Relaxed structures from a DFT study of an O vacancy near the interface of amorphous HfO2 on amorphous InGaZnO4

They can include metastable forms and reference structures, such as a clean host or a free molecule. Learned potentials proposed many of the starting structures, and made any amorphous part.

A periodic cell (Ga20Hf40In20O159Zn20), relaxed in r2SCAN:
259
Lattice="11 0 0 0 11 0 0 0 26.3517" pbc="T T T"
O 2.575 0.887 0.012
O 5.983 8.544 0.137
O 3.474 9.168 0.074
In 1.455 9.461 0.16
O 4.241 6.187 0.405
O 5.307 0.242 0.614
Ga 0.872 4.199 0.706
O 10.321 5.449 0.758
O 0.181 7.956 1.042
Zn 5.181 2.2 1.061
In 9.04 2.458 1.067
O 7.722 9.86 1.455
Zn 6.985 7.63 1.621
O 7.188 5.524 1.741
O 1.887 5.407 1.854
In 4.792 9.647 1.853
In 9.727 9.57 1.889
O 0.754 10.346 1.93
O 6.894 2.524 2.027
Zn 7.232 0.589 2.149
In 1.926 1.121 2.059
O 0.951 2.982 2.162
Ga 9.025 5.628 2.277
O 8.811 7.537 2.272
O 3.766 2.208 2.362
In 3.751 6.526 2.418
Ga 0.793 6.822 2.382
O 9.207 0.98 2.732
O 9.254 3.813 2.774
O 5.384 7.861 2.802
O 2.152 7.942 2.874
O 3.238 10.513 2.929
Zn 2.902 3.794 2.971
Zn 6.338 4.155 2.967
O 4.593 4.82 3.421
O 5.893 10.926 3.452
O 10.569 6.08 3.57
Ga 1.651 9.642 3.595
Zn 4.27 0.969 3.847
In 0.139 3.99 3.893
O 10.406 9.31 3.931
Zn 8.376 2.471 4.08
O 1.254 0.667 4.156
O 7.761 6.046 4.514
In 10.236 0.368 4.643
In 9.21 7.652 4.563
O 2.02 4.189 4.654
In 5.868 7.277 4.797
O 6.809 3.324 4.932
O 3.719 6.804 4.872
Ga 6.884 10.441 4.907
O 7.384 8.723 4.973
O 10.204 2.702 5.229
O 8.223 0.712 5.316
O 2.063 9.382 5.42
O 3.726 1.822 5.47
In 3.775 4.767 5.593
Ga 7.335 4.85 5.858
Zn 5.438 2.231 6.113
Ga 3.04 7.977 6.097
In 2.036 0.661 6.155
O 5.716 5.654 6.3
O 5.974 0.129 6.363
O 9.978 7.559 6.512
O 0.006 10.766 6.542
O 4.809 8.462 6.671
Zn 0.458 8.822 6.824
Ga 10.643 3.098 6.998
Ga 7.762 1.013 7.158
O 0.111 4.811 7.448
O 8.381 4.914 7.379
O 1.903 7.45 7.425
Ga 4.891 10.13 7.481
O 3.346 4.518 7.623
Ga 9.791 6.134 7.613
O 1.008 1.963 7.657
O 6.491 2.307 7.709
O 3.15 10.694 7.711
O 9.214 2.201 7.815
Zn 5.588 6.966 7.754
Zn 1.794 5.619 8.082
O 8.487 10.62 8.113
In 10.423 0.431 8.497
O 7.241 7.273 8.704
In 7.81 3.524 8.938
O 0.608 9.557 8.868
O 5.753 10.411 9.066
Zn 2.05 2.295 9.202
Ga 4.226 4.537 9.308
O 4.549 6.456 9.291
In 7.593 9.197 9.284
Ga 2.393 9.996 9.274
Zn 5.522 1.401 9.44
O 10.286 6.704 9.356
O 3.959 2.667 9.583
O 3.67 8.901 9.994
O 6.104 4.485 10.078
Ga 10.914 8.354 10.099
O 2.437 5.398 10.153
O 2.192 0.465 10.319
O 7.193 1.986 10.273
O 10.083 0.978 10.475
O 9.061 3.989 10.578
In 6.364 6.602 10.567
Ga 3.175 7.152 10.551
O 9.295 9.057 10.651
Ga 9.665 5.708 10.789
O 1.361 2.744 10.997
O 1.419 7.924 11.094
O 6.511 8.778 11.127
Ga 4.943 9.86 11.077
In 8.255 0.599 11.342
O 5.139 0.679 11.345
Zn 0.661 0.629 11.566
In 3.438 1.813 11.592
O 8.212 6.429 11.644
Zn 6.734 3.308 11.713
Ga 1.735 4.407 11.66
O 0.018 5.213 11.932
O 4.571 6.756 11.916
O 3.536 3.893 12.158
In 9.849 3.199 12.401
In 8.581 8.441 12.574
O 0.326 9.991 12.601
O 4.212 9.42 12.742
O 7.921 2.151 12.898
Ga 4.493 5.213 12.875
Ga 1.068 8.352 12.96
O 8.161 10.513 13.095
O 10.796 1.585 13.245
O 6.214 4.514 13.187
O 2.711 1.027 13.375
O 10.408 7.5 13.378
Zn 5.497 8.202 13.376
O 2.011 6.707 13.45
O 1.242 3.952 13.601
Zn 7.784 5.79 13.68
O 7.195 7.602 13.832
Zn 10.223 10.746 13.925
O 9.383 4.585 13.993
Hf 0.216 5.722 14.106
Zn 3.32 10.314 14.146
Hf 1.453 2.149 14.433
Hf 7.47 0.997 14.639
O 4.247 5.498 14.713
O 1.868 8.877 14.741
O 5.685 2.274 15.07
Hf 2.989 7.112 15.226
O 4.684 8.227 15.23
Hf 5.682 4.245 15.362
O 9.013 10.921 15.46
O 0.71 0.353 15.553
O 8.469 2.39 15.746
O 7.314 5.273 15.739
O 6.108 10.889 15.719
O 1.633 5.648 15.819
O 2.907 2.62 15.861
O 0.142 2.836 15.909
O 10.184 6.038 15.905
O 3.437 10.707 16.079
Hf 9.179 4.303 16.195
Hf 4.522 1.306 16.512
Hf 10.063 1.215 16.609
Hf 1.298 9.742 16.644
O 7.487 8.233 16.733
Hf 5.761 9.102 16.668
O 10.808 8.3 17.035
O 2.396 7.845 17.102
O 5.374 4.252 17.314
Hf 1.742 3.355 17.449
Hf 0.589 6.431 17.403
O 10.833 4.306 17.655
O 5.052 7.413 17.801
O 10.411 10.618 17.849
Hf 8.996 8.872 17.927
O 8.261 4.621 17.977
Hf 6.653 6.083 18.017
O 5.829 1.477 18.077
O 9.307 2.007 18.341
O 3.465 2.288 18.303
O 2.225 10.225 18.324
O 1.023 1.884 18.522
O 2.083 5.148 18.515
O 5.068 9.905 18.529
O 7.912 10.462 18.551
Hf 3.468 8.495 18.866
O 8.038 7.256 18.973
Hf 5.23 3.244 19.16
O 10.551 6.099 19.213
Hf 9.718 3.839 19.314
Hf 9.533 0.453 19.644
Hf 2.518 0.848 19.632
O 5.764 5.33 19.617
O 1.615 7.746 19.623
Hf 6.22 0.237 19.724
O 9.916 8.813 19.831
O 6.837 2.617 20.202
Hf 1.321 5.723 20.333
O 0.407 0.172 20.545
O 4.538 1.251 20.47
O 4.207 7.532 20.503
O 0.406 3.967 20.639
O 8.621 4.913 20.607
Hf 9.223 6.881 20.607
O 2.942 9.939 20.602
O 9.539 2.256 20.842
O 4.067 3.846 20.755
O 7.984 0.083 20.936
Hf 0.721 9.112 20.947
O 2.231 1.935 21.358
Hf 4.612 5.703 21.468
O 5.811 9.909 21.488
O 0.058 6.91 21.664
Hf 0.323 2.184 21.837
Hf 7.633 3.536 21.858
O 2.509 5.904 21.92
O 7.869 7.681 21.873
Hf 4.1 8.949 22.04
O 6.367 5.112 22.234
Hf 4.08 2.456 22.308
O 10.063 9.38 22.347
Hf 7.717 9.654 22.373
O 1.977 8.609 22.498
O 6.069 2.454 22.853
O 4.983 7.254 22.935
O 8.661 5.161 23.12
O 0.413 0.747 23.334
O 3.955 4.21 23.314
Hf 1.397 6.892 23.398
O 8.592 2.64 23.467
O 0.381 3.267 23.527
Hf 7.172 6.57 23.509
O 3.219 1.431 23.938
O 8.445 10.75 23.92
O 4.08 9.445 24.034
O 6.936 8.636 24.08
Hf 10.351 10.17 24.165
Hf 9.733 4.133 24.447
O 10.977 5.85 24.51
O 6.007 0.337 24.565
O 2.942 6.533 24.621
Hf 7.004 2.132 24.716
O 0.514 8.395 24.729
O 5.774 5.886 24.888
Hf 1.266 1.779 24.968
Hf 4.128 0.064 25.247
Hf 4.614 7.681 25.159
Hf 3.928 4.659 25.256
O 8.321 6.495 25.302
O 0.308 0.103 25.719
O 5.364 3.147 25.692
Hf 7.363 10.024 25.717
O 2.228 3.703 25.824
O 8.151 3.666 25.777
Hf 10.106 7.158 25.82
O 9.275 9.129 25.791
O 10.73 2.887 26.058
O 7.988 1.02 26.175
Zn 6.992 5.174 26.242

A periodic cell (Ga20Hf40In20O159Zn20), relaxed in r2SCAN:
259
Lattice="11 0 0 0 11 0 0 0 26.3517" pbc="T T T"
O 2.537 0.852 0.002
O 6.017 8.576 0.147
O 3.49 9.182 0.067
In 1.471 9.553 0.164
O 4.295 6.194 0.407
O 5.306 0.268 0.6
Ga 0.882 4.253 0.68
O 10.36 5.543 0.816
Zn 5.201 2.219 1.043
In 9.051 2.517 1.033
O 0.181 8.038 1.054
O 7.764 9.929 1.433
Zn 6.992 7.664 1.642
O 7.21 5.568 1.742
O 1.909 5.453 1.829
In 4.794 9.682 1.847
In 9.745 9.613 1.918
O 6.91 2.572 1.992
O 0.766 10.392 1.953
In 1.932 1.164 2.072
O 0.965 3.028 2.141
Zn 7.262 0.641 2.158
O 3.779 2.24 2.339
Ga 9.039 5.679 2.304
O 8.811 7.591 2.302
In 3.761 6.561 2.41
Ga 0.791 6.853 2.362
O 9.223 1.039 2.735
O 9.266 3.854 2.765
O 5.388 7.902 2.807
Zn 2.915 3.836 2.939
O 2.156 7.97 2.87
O 3.25 10.549 2.934
Zn 6.352 4.186 2.959
O 4.607 4.85 3.41
O 5.912 10.968 3.439
O 10.586 6.122 3.585
Ga 1.668 9.668 3.6
Zn 4.284 1.011 3.838
In 0.15 4.021 3.883
O 10.416 9.349 3.953
Zn 8.402 2.505 4.074
O 1.268 0.708 4.17
O 7.776 6.072 4.515
O 2.035 4.213 4.629
In 9.221 7.687 4.583
In 10.25 0.405 4.658
In 5.872 7.299 4.801
O 6.826 3.345 4.918
O 3.726 6.821 4.867
Ga 6.891 10.467 4.9
O 7.386 8.748 4.975
O 10.212 2.735 5.227
O 8.233 0.73 5.321
O 2.078 9.407 5.423
O 3.739 1.858 5.465
In 3.784 4.778 5.581
Ga 7.346 4.868 5.852
Zn 5.455 2.251 6.104
Ga 3.044 7.991 6.092
In 2.052 0.689 6.162
O 5.723 5.666 6.292
O 5.974 0.142 6.357
O 9.976 7.583 6.534
O 0.02 10.783 6.552
O 4.813 8.471 6.673
Zn 0.465 8.839 6.833
Ga 10.643 3.118 7.001
Ga 7.765 1.021 7.162
O 0.114 4.83 7.447
O 8.386 4.921 7.378
O 1.907 7.463 7.42
Ga 4.898 10.141 7.478
O 3.353 4.531 7.613
Ga 9.789 6.148 7.624
O 1.012 1.985 7.656
O 6.492 2.316 7.706
O 3.158 10.708 7.717
O 9.218 2.211 7.816
Zn 5.582 6.968 7.755
Zn 1.8 5.63 8.073
O 8.486 10.629 8.122
In 10.426 0.441 8.501
O 7.237 7.269 8.706
In 7.802 3.532 8.936
O 0.609 9.56 8.878
O 5.755 10.415 9.065
Zn 2.034 2.303 9.216
Ga 4.218 4.54 9.305
O 4.541 6.463 9.292
In 7.588 9.194 9.279
Ga 2.396 10.002 9.275
Zn 5.507 1.403 9.443
O 10.277 6.707 9.369
O 3.946 2.671 9.591
O 3.661 8.906 10.011
O 6.094 4.486 10.072
Ga 10.91 8.358 10.109
O 2.438 5.391 10.153
O 2.179 0.469 10.32
O 7.181 1.986 10.264
O 10.08 0.978 10.479
O 9.052 3.989 10.578
In 6.352 6.6 10.569
Ga 3.169 7.149 10.558
O 9.284 9.053 10.65
Ga 9.655 5.707 10.8
O 1.336 2.745 11.004
O 1.412 7.907 11.102
O 6.502 8.768 11.125
Ga 4.938 9.853 11.094
In 8.245 0.597 11.327
O 5.121 0.675 11.349
Zn 0.653 0.603 11.576
In 3.421 1.812 11.602
Zn 6.727 3.302 11.712
Ga 1.723 4.406 11.663
O 8.194 6.42 11.655
O 0.013 5.208 11.934
O 4.561 6.748 11.924
O 3.507 3.886 12.181
In 9.848 3.178 12.388
In 8.561 8.425 12.569
O 0.303 9.957 12.592
O 4.217 9.413 12.763
O 7.901 2.132 12.889
Ga 4.477 5.206 12.885
Ga 1.05 8.319 12.967
O 8.114 10.494 13.063
O 10.76 1.549 13.242
O 6.195 4.498 13.182
O 2.659 0.999 13.359
O 10.388 7.476 13.379
Zn 5.49 8.195 13.413
O 2.004 6.67 13.453
O 1.196 3.912 13.616
Zn 7.765 5.775 13.696
O 7.192 7.6 13.862
Zn 10.189 10.708 13.909
O 9.371 4.558 13.979
Hf 0.202 5.7 14.112
Zn 3.276 10.288 14.142
Hf 1.408 2.109 14.442
Hf 7.416 0.956 14.612
O 4.241 5.474 14.725
O 1.839 8.834 14.742
O 5.637 2.226 15.051
Hf 2.975 7.085 15.241
O 4.677 8.197 15.267
Hf 5.667 4.203 15.365
O 8.95 10.864 15.423
O 0.652 0.3 15.543
O 8.416 2.341 15.726
O 7.31 5.215 15.715
O 6.07 10.823 15.718
O 1.621 5.626 15.83
O 2.863 2.575 15.861
O 0.084 2.773 15.928
O 10.169 6.001 15.904
O 3.354 10.685 16.064
Hf 9.173 4.249 16.168
Hf 4.486 1.244 16.494
Hf 9.993 1.139 16.578
Hf 5.795 9.026 16.704
Hf 1.267 9.705 16.659
O 7.469 8.031 16.869
O 2.374 7.822 17.11
O 10.777 8.245 17.086
O 5.354 4.219 17.311
Hf 0.568 6.387 17.423
Hf 1.723 3.317 17.457
O 10.844 4.304 17.634
O 5.035 7.37 17.831
O 10.396 10.573 17.847
O 8.275 4.581 17.948
O 5.789 1.438 18.049
Hf 6.71 6.072 18.045
Hf 8.994 8.748 18.058
O 9.286 1.963 18.317
O 3.43 2.248 18.293
O 2.197 10.212 18.325
O 2.082 5.102 18.527
O 5.055 9.879 18.501
O 0.982 1.921 18.617
O 7.897 10.377 18.557
Hf 3.469 8.466 18.867
Hf 5.177 3.206 19.124
O 8.06 7.146 19.117
Hf 9.762 3.781 19.281
O 10.543 6.057 19.278
Hf 9.556 0.414 19.629
O 5.787 5.264 19.639
O 1.62 7.709 19.631
Hf 6.219 0.233 19.716
Hf 2.495 0.812 19.655
O 9.922 8.759 19.897
O 6.784 2.47 20.147
Hf 1.356 5.706 20.347
O 4.493 1.219 20.46
O 8.562 4.773 20.523
O 4.223 7.498 20.507
O 0.412 0.125 20.555
O 2.963 9.901 20.585
O 0.387 3.975 20.678
O 9.541 2.213 20.817
O 4.06 3.828 20.752
Hf 9.229 6.685 20.804
O 7.997 0.083 20.918
Hf 0.706 9.067 20.96
O 2.209 1.921 21.377
Hf 4.659 5.673 21.483
O 5.82 9.923 21.477
Hf 7.566 3.439 21.733
O 0.118 6.912 21.703
Hf 0.306 2.201 21.847
O 7.832 7.725 21.83
O 2.548 5.899 21.935
Hf 4.127 8.932 22.026
Hf 4.056 2.437 22.302
O 6.446 5.074 22.271
O 10.057 9.375 22.383
Hf 7.735 9.676 22.359
O 2.012 8.623 22.511
O 6.048 2.385 22.8
O 8.908 5.468 22.892
O 5.038 7.246 22.92
O 4.007 4.214 23.303
O 0.414 0.776 23.357
O 8.545 2.808 23.399
Hf 1.459 6.913 23.413
O 0.333 3.313 23.517
Hf 7.223 6.606 23.487
O 8.446 10.808 23.906
O 3.208 1.453 23.953
O 4.124 9.447 24.024
O 6.969 8.643 24.087
Hf 10.345 10.199 24.181
Hf 9.698 4.301 24.364
O 6.009 0.362 24.562
O 0.086 5.88 24.581
O 3.008 6.545 24.62
Hf 7.007 2.172 24.683
O 0.556 8.448 24.751
O 5.829 5.918 24.885
Hf 1.228 1.824 24.984
Hf 4.128 0.074 25.23
Hf 3.956 4.679 25.247
O 8.431 6.378 25.226
Hf 4.669 7.7 25.158
O 5.393 3.164 25.669
O 8.164 3.716 25.716
O 9.251 9.114 25.74
Hf 7.37 10.072 25.71
O 0.223 0.18 25.761
O 2.258 3.719 25.818
Hf 10.153 7.206 25.826
O 10.724 2.999 26.032
O 7.992 1.08 26.143
Zn 7.004 5.195 26.254

A periodic cell (Ga20Hf40In20O159Zn20, charge +2), relaxed in r2SCAN:
259
Lattice="11 0 0 0 11 0 0 0 26.3517" pbc="T T T"
O 7.86 1.055 0.006
O 6.057 8.482 0.126
In 1.659 9.333 0.265
O 4.399 5.873 0.443
O 3.484 8.46 0.526
O 5.131 0.2 0.551
Ga 0.957 4.296 0.656
In 9.499 2.212 0.881
O 10.421 5.594 0.881
Zn 5.235 2.158 1.045
O 0.186 7.985 1.107
O 7.665 9.821 1.501
Zn 7.007 7.594 1.65
O 7.213 5.502 1.727
O 1.907 5.38 1.884
In 4.835 9.62 1.861
In 9.707 9.584 1.892
O 0.733 10.332 1.859
In 1.891 1.073 1.975
O 0.799 2.881 1.973
Zn 7.276 0.639 2.056
O 3.674 2.19 2.232
O 6.691 2.491 2.304
Ga 9.034 5.553 2.261
In 3.68 6.636 2.269
O 8.821 7.509 2.327
Ga 0.684 6.746 2.407
O 9.269 0.887 2.627
O 9.248 3.693 2.641
O 5.378 7.814 2.803
Zn 2.97 3.812 2.916
O 3.193 10.47 2.871
Zn 6.248 4.256 2.954
O 2.014 7.854 3.02
O 4.532 4.92 3.448
O 5.865 10.915 3.384
O 10.504 5.958 3.621
Ga 1.589 9.618 3.591
Zn 4.234 0.964 3.748
In 0.119 3.863 3.788
Zn 8.178 2.485 3.869
O 10.395 9.324 3.94
O 1.226 0.671 4.107
O 7.691 6.037 4.541
In 9.165 7.636 4.539
In 10.2 0.418 4.612
O 2.003 4.086 4.572
In 5.815 7.256 4.792
Ga 6.851 10.434 4.84
O 3.682 6.866 4.911
O 6.763 3.332 4.994
O 7.333 8.713 4.952
O 8.175 0.737 5.219
O 10.196 2.676 5.197
O 3.732 1.78 5.403
O 2.056 9.442 5.427
In 3.663 4.857 5.561
Ga 7.274 4.852 5.893
In 2.021 0.654 6.106
Zn 5.422 2.211 6.074
Ga 3.01 8.035 6.123
O 5.97 0.128 6.315
O 5.646 5.651 6.311
O 9.936 7.55 6.487
O 10.97 10.776 6.503
O 4.783 8.492 6.686
Zn 0.405 8.83 6.794
Ga 10.633 3.091 6.952
Ga 7.737 1.015 7.09
O 0.08 4.803 7.43
O 8.342 4.921 7.393
O 1.847 7.459 7.406
Ga 4.883 10.166 7.462
O 1 1.96 7.611
O 3.294 4.525 7.577
Ga 9.765 6.128 7.598
O 6.468 2.294 7.687
Zn 5.549 6.986 7.746
O 3.139 10.723 7.694
O 9.193 2.198 7.765
Zn 1.749 5.635 8.098
O 8.456 10.619 8.054
In 10.395 0.422 8.449
O 7.198 7.292 8.686
O 0.589 9.561 8.835
In 7.797 3.495 8.925
O 5.747 10.437 9.035
Zn 2.015 2.294 9.178
Ga 4.197 4.545 9.271
O 4.508 6.455 9.267
O 10.252 6.703 9.338
In 7.557 9.217 9.254
Ga 2.375 10.011 9.255
Zn 5.49 1.411 9.441
O 3.928 2.688 9.553
O 6.093 4.492 10.022
O 3.643 8.917 9.992
O 2.395 5.408 10.113
Ga 10.889 8.364 10.075
O 2.151 0.482 10.285
O 7.169 1.976 10.265
O 10.084 0.959 10.416
Ga 3.147 7.157 10.541
O 9.015 3.991 10.585
In 6.328 6.613 10.554
O 9.265 9.067 10.604
Ga 9.628 5.714 10.783
O 1.334 2.763 10.965
O 1.387 7.922 11.07
O 6.483 8.794 11.092
Ga 4.908 9.856 11.102
O 5.063 0.681 11.313
In 8.293 0.658 11.35
Zn 0.641 0.624 11.558
In 3.387 1.842 11.581
Ga 1.7 4.423 11.639
O 8.175 6.449 11.625
Zn 6.751 3.351 11.695
O 10.992 5.224 11.913
O 4.543 6.762 11.885
O 3.489 3.924 12.144
In 9.853 3.235 12.43
In 8.559 8.456 12.542
O 0.283 9.969 12.568
O 4.205 9.419 12.775
O 7.912 2.177 12.884
Ga 4.46 5.235 12.876
Ga 1.044 8.339 12.954
O 8.085 10.519 13.029
O 10.759 1.566 13.206
O 6.187 4.537 13.156
O 2.643 1.023 13.342
O 2.002 6.705 13.438
O 10.377 7.496 13.355
Zn 5.497 8.244 13.453
O 1.169 3.928 13.598
Zn 7.76 5.811 13.706
O 7.199 7.636 13.847
Zn 10.228 10.723 13.931
O 9.368 4.605 13.985
Hf 0.208 5.736 14.114
Zn 3.261 10.321 14.148
Hf 1.406 2.129 14.451
Hf 7.411 0.982 14.611
O 4.246 5.516 14.71
O 1.832 8.861 14.746
O 5.64 2.26 15.05
Hf 2.98 7.131 15.246
O 4.697 8.224 15.305
Hf 5.671 4.241 15.361
O 8.948 10.885 15.397
O 0.65 0.317 15.53
O 8.414 2.363 15.722
O 7.326 5.234 15.705
O 6.074 10.848 15.726
O 1.634 5.668 15.82
O 2.859 2.602 15.858
O 0.077 2.791 15.934
O 10.184 6.021 15.909
O 3.342 10.723 16.069
Hf 9.181 4.27 16.179
Hf 4.502 1.267 16.495
Hf 9.985 1.155 16.572
Hf 5.825 9.05 16.741
Hf 1.286 9.735 16.688
O 7.495 8.045 16.909
O 2.395 7.854 17.131
O 10.797 8.262 17.124
O 5.367 4.266 17.308
Hf 0.585 6.404 17.427
Hf 1.744 3.337 17.474
O 10.87 4.335 17.643
O 10.437 10.6 17.843
O 5.064 7.412 17.88
O 5.814 1.462 18.047
O 8.299 4.611 17.962
Hf 6.752 6.113 18.075
Hf 9.025 8.757 18.11
O 9.315 1.985 18.315
O 3.459 2.273 18.287
O 2.231 10.23 18.358
O 2.103 5.135 18.539
O 5.081 9.915 18.534
O 7.929 10.397 18.568
O 1.016 1.956 18.657
Hf 3.504 8.498 18.915
Hf 5.207 3.24 19.098
O 8.111 7.167 19.157
Hf 9.804 3.798 19.293
O 10.586 6.098 19.32
Hf 9.601 0.428 19.634
Hf 6.255 0.262 19.73
Hf 2.539 0.832 19.666
O 5.834 5.293 19.66
O 1.675 7.755 19.696
O 9.963 8.851 19.963
O 6.806 2.489 20.131
Hf 1.385 5.733 20.361
O 4.531 1.253 20.457
O 0.452 0.159 20.602
O 8.619 4.787 20.551
O 4.282 7.558 20.586
O 2.998 9.931 20.646
O 4.092 3.877 20.727
O 0.43 3.99 20.702
O 9.595 2.221 20.801
O 8.032 0.126 20.927
Hf 9.258 6.712 20.873
Hf 0.764 9.099 21.019
O 2.266 1.952 21.382
Hf 4.711 5.696 21.516
O 5.846 9.986 21.571
Hf 7.575 3.459 21.702
O 0.165 6.995 21.742
Hf 0.358 2.194 21.83
O 7.842 7.801 21.826
O 2.579 5.929 21.964
Hf 4.187 8.958 22.103
Hf 4.123 2.477 22.248
O 6.513 5.121 22.274
Hf 7.847 9.752 22.409
O 10.026 9.487 22.534
O 2.071 8.658 22.584
O 6.117 2.378 22.816
O 8.983 5.636 22.875
O 5.08 7.285 23.009
O 8.633 2.876 23.33
O 4.115 4.257 23.251
O 0.575 0.749 23.401
Hf 1.528 6.932 23.429
O 0.375 3.325 23.49
Hf 7.27 6.666 23.509
O 8.474 0.002 24.009
O 3.287 1.599 23.951
O 7.166 8.689 24.113
Hf 9.71 4.372 24.34
O 4.058 9.385 24.262
Hf 10.378 10.35 24.326
O 6.067 0.308 24.548
Hf 7.178 2.064 24.631
O 0.122 5.97 24.6
O 3.005 6.426 24.689
O 5.895 5.874 24.896
O 0.616 8.6 24.866
Hf 1.188 1.943 24.96
Hf 4.154 0.181 25.093
Hf 4.063 4.527 25.234
O 8.484 6.319 25.269
Hf 4.637 7.539 25.279
O 5.485 3.033 25.652
O 8.247 3.61 25.682
Hf 7.344 10.018 25.753
O 10.767 0.767 25.856
O 10.795 3.305 25.907
O 2.361 3.6 25.874
Hf 10.173 7.239 25.857
O 9.295 9.196 25.86
O 2.358 0.441 26.172
Zn 7.048 5.044 26.239
